Relaxed structures: Cd(0001) on SiO2(101) (α-cristobalite structure)

The metal film is strained to fit the substrate, and the learned potential PET-MAD placed it. DFT then relaxed the substrate's upper half and the film's two nearest planes, with the rest of the film rigid.

The strained film alone (24 Cd atoms), relaxed in r2SCAN+rVV10:
24
Lattice="0 4.8969 0 -8.3358 0 0 0 0 37.555" pbc="T T F"
Cd -1.425 1.139 22.191
Cd -0.005 3.607 22.487
Cd -2.823 3.576 22.586
Cd -4.162 1.146 23.153
Cd -7.075 1.146 23.288
Cd -5.609 3.591 23.295
Cd -0.854 2.428 25.283
Cd -2.305 4.878 25.374
Cd -5.052 4.888 26.142
Cd -6.484 2.448 26.255
Cd -3.545 2.434 26.31
Cd -7.97 4.882 26.3
Cd -7.829 1.549 29.133
Cd -5.051 1.549 29.133
Cd -2.272 1.549 29.133
Cd -6.44 3.997 29.133
Cd -3.661 3.997 29.133
Cd -0.883 3.997 29.133
Cd -6.44 2.365 31.919
Cd -3.661 2.365 31.919
Cd -0.883 2.365 31.919
Cd -7.829 4.813 31.919
Cd -5.051 4.813 31.919
Cd -2.272 4.813 31.919

The substrate's slab alone (32 O and 16 Si atoms), relaxed in r2SCAN+rVV10:
48
Lattice="0 4.8969 0 -8.3358 0 0 0 0 37.555" pbc="T T F"
O -5.527 2.805 5.5
O -7.74 1.498 6.55
Si -6.161 1.785 6.639
O -5.401 0.38 6.678
Si -4.929 3.761 6.72
O -3.333 3.756 6.838
O -0.844 4.324 7.425
Si -0.417 0.959 7.697
O -1.748 1.863 7.692
Si -2.122 3.423 7.845
O -5.673 2.808 7.857
O -7.99 1.087 9.103
O -2.543 3.732 9.364
O -5.753 1.016 10.438
Si -7.338 0.741 10.53
Si -2.906 3.867 10.928
O -7.6 4.087 10.88
O -3.277 0.513 11.217
O -4.184 2.959 11.312
Si -4.594 1.409 11.488
O -8.035 1.65 11.67
O -1.648 3.438 11.833
Si -0.061 3.191 11.965
O -5.173 1.172 12.992
O -7.939 3.59 13.455
Si -4.582 1.208 14.498
O -3.082 1.696 14.479
O -0.811 0.801 14.551
Si -0.271 4.218 14.788
O -4.768 4.62 15.166
O -5.577 2.137 15.43
O -1.496 3.364 15.371
Si -1.739 1.746 15.549
Si -5.837 3.651 15.825
O -7.341 4.175 15.852
O -0.379 1.657 16.75
O -2.792 1.276 16.814
O -5.606 3.7 17.572
Si -0.121 1.752 18.284
Si -2.825 0.962 18.366
O -7.16 0.839 18.736
O -3.198 4.303 18.684
O -8.049 3.25 18.808
Si -6.785 4.199 18.791
Si -4.467 3.367 18.853
O -4.061 1.84 19.008
O -1.44 1.298 19.135
O -5.622 3.855 19.895

The strained film alone (24 Cd atoms), relaxed in r2SCAN+rVV10:
24
Lattice="0 4.8969 0 -8.3358 0 0 0 0 37.555" pbc="T T F"
Cd -7.987 0.95 21.426
Cd -5.209 0.95 21.426
Cd -2.43 0.95 21.426
Cd -6.598 3.398 21.426
Cd -3.82 3.398 21.426
Cd -1.041 3.398 21.426
Cd -6.593 1.794 24.423
Cd -3.814 1.794 24.423
Cd -1.036 1.794 24.423
Cd -7.982 4.242 24.423
Cd -5.204 4.242 24.423
Cd -2.425 4.242 24.423
Cd -7.982 0.955 27.485
Cd -5.204 0.955 27.485
Cd -2.425 0.955 27.485
Cd -6.593 3.403 27.485
Cd -3.815 3.403 27.485
Cd -1.036 3.403 27.485
Cd -6.593 1.771 30.27
Cd -3.815 1.771 30.27
Cd -1.036 1.771 30.27
Cd -7.982 4.219 30.27
Cd -5.204 4.219 30.27
Cd -2.425 4.219 30.27
